Relaxed structures from a DFT study of these cases:
- an O vacancy with added 2 H near the interface of monoclinic HfO2(001) on amorphous SiO2
- an O vacancy near the interface of monoclinic HfO2(001) on amorphous SiO2

They can include metastable forms and reference structures, such as a clean host or a free molecule. Learned potentials proposed many of the starting structures, and made any amorphous part.

A periodic cell (H2Hf50O177Si39, charge +2), relaxed in r2SCAN:
268
Lattice="11.4649 0 0 0.1224 11.5557 0 0 0 26.6217" pbc="T T T"
O 0.538 4.081 0.027
O 10.485 1.841 0.079
O 2.891 8.644 0.065
O 7.946 8.85 0.105
O 3.443 11.319 0.076
O 1.192 6.733 0.197
O 6.127 4.162 0.282
O 2.78 2.293 0.495
O 9.651 5.292 0.531
O 0.595 9.306 0.487
O 7.449 0.26 0.602
Hf 5.678 11.402 0.64
O 5.49 7.013 0.717
Hf 3.578 6.785 0.888
Hf 10.003 9.018 0.948
Hf 0.777 2.235 1.186
Hf 7.743 4.501 1.205
Hf 4.705 3.193 1.35
Hf 9.123 0.79 1.368
Hf 2.402 10.095 1.519
Hf 0.137 5.585 1.553
O 3.603 4.917 1.742
Hf 6.832 8.001 1.657
O 1.184 0.311 1.761
O 8.292 2.694 1.788
O 5.851 9.735 1.88
O 10.639 7.36 1.998
O 5.467 1.459 2.352
O 10.127 10.697 2.389
O 0.912 3.773 2.522
O 7.75 6.169 2.451
O 3.284 8.351 2.55
O 10.811 1.753 2.72
O 8.617 8.672 2.721
O 6.289 4.037 2.803
O 1.647 6.269 2.841
O 3.844 10.966 2.77
O 3.53 2.854 3.21
O 10.328 5.117 3.224
O 8.131 0.558 3.267
O 1.239 9.732 3.257
O 5.876 7.576 3.476
Hf 0.208 -0.001 3.619
Hf 7.13 2.295 3.641
Hf 2.621 4.623 3.669
Hf 9.499 6.967 3.684
Hf 4.828 9.348 3.718
Hf 3.968 1.056 3.994
Hf 10.863 3.356 4.114
Hf 6.317 5.693 4.142
Hf 1.768 7.935 4.101
Hf 8.664 10.309 4.07
O 1.93 0.789 4.399
O 8.854 3.037 4.485
O 4.319 5.389 4.483
O 6.652 10.016 4.459
O 11.224 7.556 4.57
O 5.857 1.309 5.023
O 10.542 10.544 5.04
O 1.302 3.638 5.09
O 8.216 5.924 5.112
O 3.643 8.245 5.153
O 11.139 1.465 5.324
O 4.366 10.722 5.339
O 6.591 3.777 5.363
O 2.059 6.079 5.431
O 8.945 8.381 5.387
O 3.584 2.061 5.887
O 1.36 8.981 5.915
O 8.275 11.305 5.922
O 10.498 4.384 5.95
O 5.962 6.605 6.053
Hf 1.584 1.742 6.249
Hf 8.487 4.048 6.288
Hf 10.854 8.626 6.319
Hf 6.277 10.96 6.268
Hf 3.931 6.362 6.356
Hf 9.906 0.412 6.674
Hf 5.308 2.745 6.669
Hf 3.105 9.661 6.715
Hf 0.77 5.065 6.759
Hf 7.706 7.345 6.769
O 2.134 11.454 7.037
O 8.963 2.228 7.121
O 6.731 9.126 7.126
O 4.383 4.545 7.156
O 11.306 6.858 7.248
O 10.869 10.281 7.646
O 6.204 1.058 7.653
O 1.649 3.371 7.714
O 8.577 5.638 7.774
O 4.003 7.965 7.772
O 0.09 1.302 7.939
O 4.782 10.521 7.924
O 7.007 3.618 7.952
O 2.446 5.924 8.06
O 9.347 8.185 8.07
O 8.811 0.071 8.527
O 4.268 2.436 8.523
O 1.998 9.305 8.503
O 11.121 4.711 8.629
O 6.656 7.014 8.71
Hf 7.903 1.856 8.857
Hf 5.665 8.798 8.922
Hf 1.077 11.124 8.853
Hf 3.322 4.204 8.953
Hf 10.242 6.516 9.047
Hf 4.677 0.603 9.253
Hf 0.161 2.894 9.348
Hf 7.083 5.147 9.321
Hf 9.387 9.838 9.345
Hf 2.492 7.577 9.416
O 2.696 0.251 9.665
O 7.401 9.49 9.779
O 9.618 2.46 9.853
O 5.119 4.913 9.907
O 0.523 7.129 9.918
O 11.257 10.123 10.208
O 6.581 0.803 10.258
O 2.006 3.177 10.304
O 4.43 7.711 10.412
O 0.444 0.997 10.535
O 7.315 3.288 10.5
O 8.817 5.469 10.507
O 5.12 10.228 10.496
O 2.819 5.586 10.656
O 9.696 7.918 10.808
O 4.315 1.635 11.05
O 2.125 8.857 11.107
O 11.222 3.898 11.248
O 8.959 10.925 11.16
Hf 2.308 1.201 11.519
Hf 7.023 10.565 11.513
Hf 9.204 3.583 11.573
Hf 4.577 5.92 11.646
H 6.638 6.129 11.647
Hf 0.17 8.283 11.712
Hf 6.108 2.226 11.781
Hf 10.755 11.532 11.836
Hf 3.859 9.466 11.909
Hf 1.534 4.558 12.036
Hf 8.634 6.909 12.338
O 7.4 8.666 12.383
O 3.085 11.16 12.363
O 4.991 3.868 12.505
O 1.462 6.885 12.586
O 10.992 9.829 12.716
O 7.207 0.705 12.843
O 9.631 1.681 12.769
O 2.537 2.876 12.835
O 7.613 3.105 13.024
O 4.007 7.694 13.013
O 0.718 0.641 13.11
O 9.36 4.97 13.071
O 5.531 10.475 13.08
O 10.526 7.051 13.211
O 3.256 5.391 13.281
H 7.026 8.632 13.276
O 4.784 1.575 13.588
Si 8.243 1.732 13.64
Si 3.988 3.071 13.559
Si 2.698 6.889 13.627
O 0.482 4.736 13.676
Si 10.612 5.543 13.983
Si 5.061 0.027 14.238
O 1.612 9.814 14.249
O 8.083 7.01 14.284
Si 0.871 11.297 14.455
O 10.824 11.067 15.04
O 3.849 3.481 15.063
O 2.29 7.409 15.096
O 3.973 10.966 15.065
O 8.207 1.7 15.254
O 6.178 0.244 15.363
O 8.968 9.162 15.471
O 10.379 5.337 15.555
Si 1.603 8.815 15.553
O 1.596 0.439 15.66
Si 8.26 7.704 15.735
O 11.513 8.672 15.94
Si 10.348 9.82 15.986
Si 6.897 1.396 16.234
Si 2.948 11.133 16.299
O 5.995 2.745 16.388
O 6.793 7.871 16.361
Si 4.603 3.594 16.484
O 4.78 5.18 16.709
O 2.436 9.627 16.69
O 9.088 6.956 16.929
Si 10.277 5.87 17.091
O 3.483 0.36 17.528
O 3.553 3.005 17.543
O 0.208 6.558 17.521
O 10.19 10.361 17.475
O 4.609 7.721 17.619
O 7.208 0.797 17.693
Si 6.12 8.323 17.756
O 6.364 9.909 17.828
Si 4.241 6.158 17.897
O 2.664 6.001 18.11
O 10.008 4.74 18.248
Si 3.108 1.704 18.378
O 1.529 1.681 18.674
Si 7.041 11.089 18.71
Si 1.243 6.382 18.754
O 6.706 7.689 19.141
Si 10.067 10.605 19.061
O 5.051 5.647 19.196
O 10.758 0.387 19.427
O 8.474 10.712 19.378
O 1.363 7.747 19.585
O 3.996 1.735 19.705
Si 10.74 4.404 19.701
O 0.683 5.206 19.708
Si 0.407 1.476 19.835
O 5.932 11.364 19.846
O 10.766 9.387 19.87
O 11.052 2.851 19.953
Si 6.196 6.427 20.023
O 7.443 5.463 20.317
O 1.829 10.152 20.437
Si 0.746 8.936 20.465
Si 4.836 0.778 20.692
O 9.844 4.866 20.967
O 1.199 1.023 21.197
O 5.491 6.812 21.443
O 5.88 1.69 21.506
Si 8.364 5.01 21.568
Si 2.206 11.253 21.583
O 3.813 11.552 21.567
O 5.25 4.18 21.943
O 0.557 8.487 22.016
O 7.777 3.587 22.144
Si 6.275 2.992 22.354
Si 5.049 5.685 22.52
O 8.316 6.175 22.72
O 1.711 10.615 23.015
O 3.551 5.806 23.054
Si 0.751 9.327 23.384
O 5.995 5.812 23.833
O 6.067 2.482 23.89
O 10.779 9.79 23.948
Si 7.386 6.579 23.999
O 10.129 0.689 24.306
O 1.698 4.703 24.332
O 7.114 8.144 24.262
O 11.244 2.978 24.387
Si 3.219 5.17 24.513
O 8.279 10.402 24.485
O 3.531 1.417 24.564
O 1.342 8.388 24.566
O 10.689 5.487 24.745
Si 9.809 10.755 24.781
Si 4.806 2.425 24.872
O 4.12 3.877 24.919
Si 0.329 4.356 25.034
Si 11.088 1.607 25.176
O 8.118 6.002 25.342
Si 7.276 9.401 25.277
O 1.121 1.07 25.664
O 3.465 6.224 25.662
O 5.94 10.184 25.703
Si 9.674 6.198 25.771
Si 2.758 1.088 25.952
O 10.134 7.708 26.002
Si 1.391 8.211 26.163
O 5.21 1.822 26.351
O 9.974 10.767 26.407

A periodic cell (H2Hf50O177Si39, net moment 2 μB), relaxed in r2SCAN:
268
Lattice="11.4649 0 0 0.1224 11.5557 0 0 0 26.6217" pbc="T T T"
O 0.53 4.082 0.03
O 10.483 1.841 0.084
O 2.873 8.643 0.073
O 7.931 8.846 0.099
O 3.44 11.319 0.069
O 1.163 6.732 0.181
O 6.135 4.162 0.275
O 2.767 2.294 0.49
O 9.645 5.295 0.522
O 0.58 9.312 0.492
O 7.443 0.259 0.598
O 5.451 7.016 0.736
Hf 5.669 11.409 0.67
Hf 3.54 6.781 0.933
Hf 9.988 9.021 0.961
Hf 0.77 2.235 1.203
Hf 7.744 4.496 1.213
Hf 9.113 0.792 1.383
Hf 4.714 3.193 1.364
Hf 2.399 10.1 1.532
Hf 0.127 5.585 1.565
O 3.599 4.898 1.728
Hf 6.815 7.993 1.662
O 1.182 0.316 1.756
O 8.299 2.694 1.784
O 5.849 9.735 1.873
O 10.625 7.357 1.983
O 5.465 1.449 2.342
O 7.741 6.167 2.441
O 10.121 10.694 2.381
O 0.906 3.774 2.524
O 3.284 8.358 2.548
O 10.806 1.749 2.723
O 8.608 8.673 2.707
O 6.285 4.026 2.796
O 1.674 6.278 2.797
O 3.849 10.971 2.759
O 3.537 2.857 3.213
O 10.326 5.12 3.22
O 8.129 0.561 3.263
O 1.239 9.739 3.253
O 5.881 7.585 3.476
Hf 0.206 0.006 3.638
Hf 7.131 2.299 3.665
Hf 2.612 4.622 3.679
Hf 9.489 6.974 3.694
Hf 4.829 9.356 3.732
Hf 3.963 1.057 4.014
Hf 10.855 3.356 4.137
Hf 1.767 7.936 4.109
Hf 8.661 10.308 4.081
Hf 6.312 5.691 4.151
O 1.927 0.791 4.391
O 4.314 5.398 4.449
O 6.649 10.03 4.444
O 8.848 3.035 4.485
O 11.222 7.561 4.544
O 5.858 1.319 5.018
O 10.543 10.554 5.03
O 1.304 3.638 5.083
O 8.217 5.929 5.096
O 3.64 8.252 5.14
O 11.142 1.469 5.325
O 4.368 10.729 5.332
O 6.592 3.785 5.358
O 2.053 6.08 5.391
O 8.944 8.391 5.356
O 3.584 2.045 5.889
O 10.491 4.38 5.943
O 1.356 8.975 5.901
O 8.276 11.31 5.91
O 5.95 6.601 6.026
Hf 1.581 1.742 6.276
Hf 8.475 4.051 6.32
Hf 10.846 8.621 6.324
Hf 6.274 10.963 6.282
Hf 3.918 6.36 6.354
Hf 9.905 0.412 6.698
Hf 5.308 2.751 6.696
Hf 3.098 9.654 6.732
Hf 0.766 5.066 6.771
Hf 7.692 7.348 6.768
O 2.133 11.451 7.027
O 8.976 2.233 7.121
O 4.357 4.535 7.11
O 6.73 9.139 7.101
O 11.301 6.857 7.215
O 6.204 1.046 7.648
O 10.876 10.273 7.631
O 1.637 3.358 7.699
O 4.003 7.955 7.748
O 8.577 5.647 7.751
O 0.091 1.291 7.944
O 4.776 10.518 7.917
O 7.009 3.608 7.951
O 2.433 5.926 8.006
O 9.339 8.193 8.022
O 8.81 0.064 8.516
O 4.269 2.437 8.522
O 2.005 9.304 8.491
O 11.137 4.715 8.613
O 6.645 7.031 8.634
Hf 7.917 1.869 8.881
Hf 5.652 8.804 8.932
Hf 1.086 11.113 8.865
Hf 3.316 4.227 8.963
Hf 10.224 6.527 9.056
Hf 4.69 0.604 9.264
Hf 0.155 2.907 9.373
Hf 7.08 5.193 9.364
Hf 2.498 7.541 9.447
Hf 9.381 9.815 9.352
O 2.705 0.252 9.661
O 5.105 4.895 9.8
O 7.396 9.47 9.78
O 9.629 2.448 9.868
O 0.512 7.13 9.894
O 6.601 0.805 10.248
O 11.246 10.137 10.188
O 2.026 3.181 10.293
O 8.919 5.434 10.441
O 4.419 7.773 10.375
O 0.462 0.998 10.54
O 7.322 3.277 10.497
O 5.136 10.257 10.49
O 2.81 5.638 10.581
O 9.683 7.917 10.731
O 4.333 1.625 11.053
O 2.087 8.868 11.088
O 8.959 10.93 11.142
O 11.249 3.915 11.246
H 6.724 6.25 11.235
Hf 2.321 1.212 11.524
Hf 7.026 10.543 11.524
Hf 9.196 3.648 11.588
Hf 4.794 5.893 11.614
Hf 0.115 8.248 11.703
Hf 6.136 2.213 11.784
Hf 10.754 11.539 11.822
Hf 3.829 9.456 11.877
Hf 1.591 4.612 11.999
Hf 8.517 6.825 12.364
O 3.075 11.167 12.365
O 5.048 3.84 12.507
O 1.478 6.867 12.526
O 7.454 8.725 12.451
O 11.001 9.837 12.698
O 9.651 1.648 12.79
O 2.563 2.891 12.82
O 7.216 0.68 12.856
O 7.627 3.078 13.038
O 0.714 0.646 13.122
O 9.426 4.923 13.139
O 3.958 7.823 13.075
O 5.515 10.485 13.071
O 3.318 5.409 13.249
O 10.535 7.038 13.181
H 7.034 8.682 13.321
Si 4.008 3.093 13.539
O 4.782 1.576 13.605
Si 8.262 1.706 13.636
Si 2.721 6.89 13.572
O 0.563 4.756 13.678
Si 10.686 5.56 13.969
Si 5.042 0.025 14.223
O 1.593 9.8 14.245
O 8.103 6.994 14.347
Si 0.848 11.277 14.441
O 10.798 11.049 15.031
O 3.873 3.502 15.051
O 2.229 7.355 15.057
O 3.955 10.968 15.064
O 8.206 1.668 15.259
O 6.154 0.22 15.371
Si 1.584 8.77 15.516
O 10.478 5.389 15.566
O 8.936 9.17 15.579
O 1.558 0.394 15.682
Si 8.262 7.683 15.777
O 11.493 8.652 15.932
Si 10.35 9.816 15.997
Si 6.893 1.367 16.219
Si 2.92 11.082 16.285
O 5.993 2.716 16.411
O 6.792 7.834 16.413
Si 4.601 3.564 16.477
O 2.43 9.567 16.665
O 4.79 5.138 16.768
O 9.086 6.928 16.977
Si 10.31 5.882 17.095
O 3.44 0.29 17.544
O 3.531 2.947 17.508
O 10.276 10.396 17.488
O 0.203 6.607 17.592
O 4.592 7.696 17.648
O 7.214 0.771 17.688
Si 6.1 8.309 17.778
O 6.328 9.898 17.847
Si 4.232 6.131 17.923
O 2.656 5.967 18.138
O 10.054 4.726 18.245
Si 3.091 1.656 18.356
O 1.516 1.657 18.686
Si 7.046 11.07 18.702
Si 1.254 6.39 18.793
Si 10.088 10.599 19.065
O 5.025 5.649 19.246
O 6.678 7.703 19.182
O 8.485 10.67 19.354
O 10.739 0.388 19.502
O 1.421 7.749 19.631
O 3.994 1.704 19.678
Si 10.749 4.409 19.71
O 0.684 5.225 19.759
Si 0.409 1.475 19.861
O 10.79 9.376 19.872
O 5.968 11.364 19.868
O 11.07 2.859 19.981
Si 6.176 6.436 20.053
O 7.425 5.468 20.329
O 1.84 10.171 20.45
Si 0.77 8.943 20.477
Si 4.846 0.778 20.681
O 9.828 4.865 20.964
O 1.217 1.038 21.22
O 5.872 1.719 21.488
O 5.487 6.826 21.478
O 3.709 0.002 21.575
Si 8.353 5.019 21.573
Si 2.222 11.266 21.599
O 5.232 4.195 21.96
O 0.57 8.502 22.028
O 7.763 3.6 22.156
Si 6.259 3.005 22.361
Si 5.038 5.697 22.55
O 8.307 6.19 22.718
O 1.727 10.624 23.027
O 3.542 5.828 23.081
Si 0.754 9.344 23.396
O 6.051 2.476 23.887
O 5.996 5.811 23.851
O 10.777 9.815 23.934
Si 7.381 6.594 24.005
O 10.111 0.701 24.311
O 1.69 4.699 24.333
O 7.094 8.157 24.257
O 11.236 2.98 24.393
Si 3.206 5.179 24.537
O 8.273 10.4 24.478
O 3.519 1.425 24.565
O 1.334 8.402 24.575
O 10.684 5.491 24.741
Si 9.799 10.762 24.784
Si 4.794 2.429 24.881
O 4.118 3.885 24.909
Si 0.321 4.359 25.044
Si 11.081 1.608 25.185
O 8.121 6.017 25.335
Si 7.262 9.413 25.285
O 1.114 1.057 25.647
O 3.445 6.225 25.688
O 5.931 10.201 25.701
Si 9.675 6.211 25.773
Si 2.747 1.087 25.955
O 10.126 7.723 25.986
Si 1.373 8.216 26.174
O 5.203 1.828 26.351
O 9.966 10.766 26.403

A periodic cell (H2Hf50O177Si39, charge +2), relaxed in r2SCAN:
268
Lattice="11.4649 0 0 0.1224 11.5557 0 0 0 26.6217" pbc="T T T"
O 0.533 4.093 0.022
O 10.479 1.854 0.074
O 2.884 8.653 0.065
O 7.938 8.859 0.098
O 3.438 11.329 0.072
O 1.182 6.744 0.187
O 6.124 4.17 0.28
O 2.775 2.302 0.495
O 9.645 5.304 0.525
O 0.589 9.319 0.483
O 7.444 0.271 0.597
Hf 5.674 11.413 0.634
O 5.474 7.016 0.729
Hf 3.56 6.79 0.892
Hf 9.996 9.029 0.941
Hf 0.772 2.247 1.181
Hf 7.74 4.511 1.202
Hf 4.703 3.201 1.349
Hf 9.118 0.802 1.363
Hf 0.13 5.596 1.547
Hf 2.398 10.107 1.516
O 3.591 4.916 1.732
Hf 6.823 8.012 1.65
O 1.178 0.323 1.757
O 8.29 2.705 1.787
O 5.843 9.746 1.874
O 10.632 7.37 1.992
O 5.463 1.467 2.352
O 7.746 6.179 2.449
O 10.122 10.709 2.385
O 0.905 3.785 2.518
O 3.28 8.366 2.549
O 10.804 1.764 2.715
O 8.61 8.685 2.713
O 6.286 4.046 2.8
O 1.65 6.285 2.821
O 3.838 10.979 2.77
O 3.53 2.865 3.219
O 10.322 5.128 3.22
O 8.128 0.569 3.262
O 1.232 9.744 3.252
O 5.881 7.594 3.477
Hf 0.199 0.009 3.613
Hf 7.126 2.304 3.639
Hf 2.611 4.632 3.659
Hf 9.492 6.979 3.678
Hf 4.824 9.36 3.715
Hf 3.968 1.065 3.998
Hf 10.853 3.364 4.111
Hf 6.313 5.706 4.135
Hf 1.762 7.947 4.093
Hf 8.658 10.318 4.065
O 1.926 0.798 4.394
O 8.844 3.046 4.49
O 4.313 5.412 4.456
O 6.646 10.035 4.454
O 11.218 7.567 4.561
O 5.856 1.323 5.025
O 10.536 10.55 5.036
O 1.295 3.642 5.084
O 8.213 5.934 5.115
O 3.637 8.255 5.148
O 11.131 1.469 5.317
O 4.362 10.729 5.34
O 6.582 3.794 5.364
O 2.049 6.087 5.408
O 8.937 8.393 5.374
O 3.585 2.049 5.908
O 10.489 4.396 5.946
O 1.357 8.988 5.911
O 8.27 11.319 5.916
O 5.953 6.612 6.042
Hf 1.579 1.735 6.237
Hf 8.475 4.058 6.294
Hf 3.919 6.372 6.33
Hf 10.846 8.641 6.309
Hf 6.272 10.976 6.265
Hf 9.898 0.42 6.675
Hf 5.309 2.773 6.678
Hf 0.756 5.08 6.74
Hf 3.102 9.663 6.715
Hf 7.701 7.353 6.76
O 2.124 11.45 7.031
O 8.968 2.239 7.122
O 4.327 4.544 7.12
O 6.733 9.139 7.12
O 11.323 6.877 7.234
O 10.871 10.291 7.642
O 6.191 1.071 7.656
O 1.644 3.371 7.697
O 8.615 5.665 7.781
O 4.01 7.954 7.772
O 0.087 1.307 7.936
O 4.781 10.527 7.925
O 7.024 3.643 7.958
O 2.423 5.939 8.051
O 9.352 8.2 8.051
O 8.804 0.08 8.524
O 2.005 9.306 8.508
O 4.297 2.481 8.559
O 11.152 4.718 8.623
O 6.641 7.008 8.674
Hf 7.891 1.873 8.851
Hf 3.201 4.166 8.904
Hf 5.674 8.819 8.916
Hf 1.069 11.126 8.853
Hf 10.277 6.538 9.044
H 5.05 5.965 9.231
Hf 4.674 0.616 9.256
Hf 9.388 9.84 9.343
Hf 0.113 2.888 9.357
Hf 7.248 5.194 9.385
Hf 2.489 7.583 9.43
O 2.691 0.271 9.65
O 5.118 5.112 9.708
O 7.398 9.494 9.779
O 9.595 2.466 9.864
O 0.546 7.106 9.941
O 11.255 10.117 10.203
O 6.584 0.815 10.26
O 1.976 3.152 10.286
O 4.432 7.709 10.398
O 0.432 0.983 10.529
O 7.292 3.32 10.497
O 8.997 5.439 10.468
O 5.114 10.239 10.492
O 2.898 5.524 10.648
O 9.683 7.929 10.781
O 4.313 1.63 11.051
O 2.124 8.852 11.119
O 8.958 10.928 11.157
O 11.234 3.856 11.274
Hf 2.296 1.213 11.512
Hf 7.022 10.573 11.514
Hf 9.206 3.595 11.609
Hf 4.654 5.99 11.73
Hf 0.144 8.259 11.727
Hf 6.115 2.222 11.783
Hf 10.753 11.525 11.839
Hf 3.854 9.483 11.906
Hf 1.547 4.572 12.027
Hf 8.549 6.909 12.322
O 3.075 11.169 12.349
O 4.984 3.886 12.436
O 7.398 8.7 12.406
O 1.496 6.859 12.561
O 10.997 9.824 12.716
O 9.633 1.671 12.778
O 2.544 2.891 12.821
O 7.212 0.688 12.852
O 7.607 3.084 13.034
O 4.025 7.688 13.008
O 0.72 0.656 13.107
O 9.357 4.959 13.096
O 5.515 10.495 13.077
O 10.542 7.032 13.173
O 3.295 5.389 13.325
H 7.035 8.675 13.305
Si 3.996 3.11 13.531
O 4.803 1.609 13.57
Si 8.247 1.715 13.649
Si 2.707 6.878 13.631
O 0.5 4.743 13.671
Si 10.624 5.552 13.968
Si 5.058 0.059 14.229
O 1.614 9.839 14.247
O 8.092 7.027 14.28
Si 0.867 11.319 14.455
O 3.884 3.487 15.046
O 3.953 11.019 15.047
O 10.815 11.083 15.025
O 2.288 7.431 15.082
O 8.214 1.689 15.262
O 6.166 0.261 15.366
O 10.407 5.366 15.549
Si 1.605 8.837 15.546
O 8.967 9.178 15.475
O 1.576 0.455 15.674
Si 8.265 7.716 15.733
O 11.516 8.697 15.938
Si 10.347 9.84 15.981
Si 6.9 1.402 16.24
Si 2.942 11.155 16.295
O 6.01 2.758 16.4
O 6.796 7.882 16.356
Si 4.615 3.603 16.478
O 4.785 5.189 16.706
O 2.449 9.642 16.679
O 9.09 6.966 16.926
Si 10.288 5.889 17.084
O 3.483 0.371 17.528
O 3.554 3.013 17.526
O 0.208 6.589 17.53
O 10.196 10.392 17.467
O 4.61 7.728 17.614
O 7.21 0.8 17.697
Si 6.122 8.329 17.752
O 6.365 9.915 17.831
Si 4.24 6.166 17.892
O 2.663 6.011 18.099
O 10.02 4.754 18.239
Si 3.112 1.718 18.374
O 1.534 1.697 18.675
Si 7.044 11.092 18.713
Si 1.248 6.399 18.755
O 6.707 7.692 19.136
Si 10.073 10.62 19.056
O 5.045 5.655 19.195
O 10.761 0.401 19.433
O 8.48 10.715 19.378
O 1.384 7.76 19.591
O 4.008 1.75 19.696
Si 10.743 4.42 19.695
O 0.686 5.223 19.708
Si 0.41 1.492 19.835
O 5.937 11.371 19.85
O 11.055 2.868 19.95
O 10.778 9.396 19.853
Si 6.193 6.433 20.019
O 7.438 5.467 20.313
O 1.833 10.172 20.435
Si 0.755 8.952 20.46
Si 4.841 0.791 20.688
O 9.842 4.881 20.958
O 1.202 1.042 21.198
O 5.49 6.821 21.439
O 5.886 1.702 21.503
O 3.693 0.016 21.564
Si 8.364 5.021 21.563
Si 2.208 11.272 21.582
O 5.247 4.19 21.942
O 0.557 8.507 22.011
O 7.778 3.6 22.146
Si 6.276 3.004 22.353
Si 5.047 5.695 22.517
O 8.314 6.188 22.712
O 1.712 10.633 23.014
O 3.55 5.818 23.053
Si 0.75 9.345 23.38
O 5.993 5.823 23.829
O 6.064 2.493 23.889
O 10.778 9.806 23.945
Si 7.383 6.591 23.991
O 10.122 0.703 24.302
O 1.695 4.715 24.329
O 7.109 8.157 24.253
O 11.241 2.991 24.382
Si 3.217 5.183 24.512
O 8.275 10.414 24.48
O 3.526 1.43 24.562
O 1.34 8.404 24.562
O 10.685 5.5 24.739
Si 9.805 10.768 24.776
Si 4.802 2.437 24.87
O 4.117 3.889 24.918
Si 0.325 4.369 25.029
Si 11.083 1.621 25.171
O 8.115 6.016 25.334
Si 7.271 9.413 25.27
O 1.116 1.083 25.661
O 3.46 6.236 25.662
O 5.935 10.196 25.696
Si 9.669 6.211 25.765
Si 2.753 1.099 25.949
O 10.129 7.721 25.996
Si 1.384 8.224 26.158
O 5.205 1.832 26.348
O 9.967 10.779 26.403
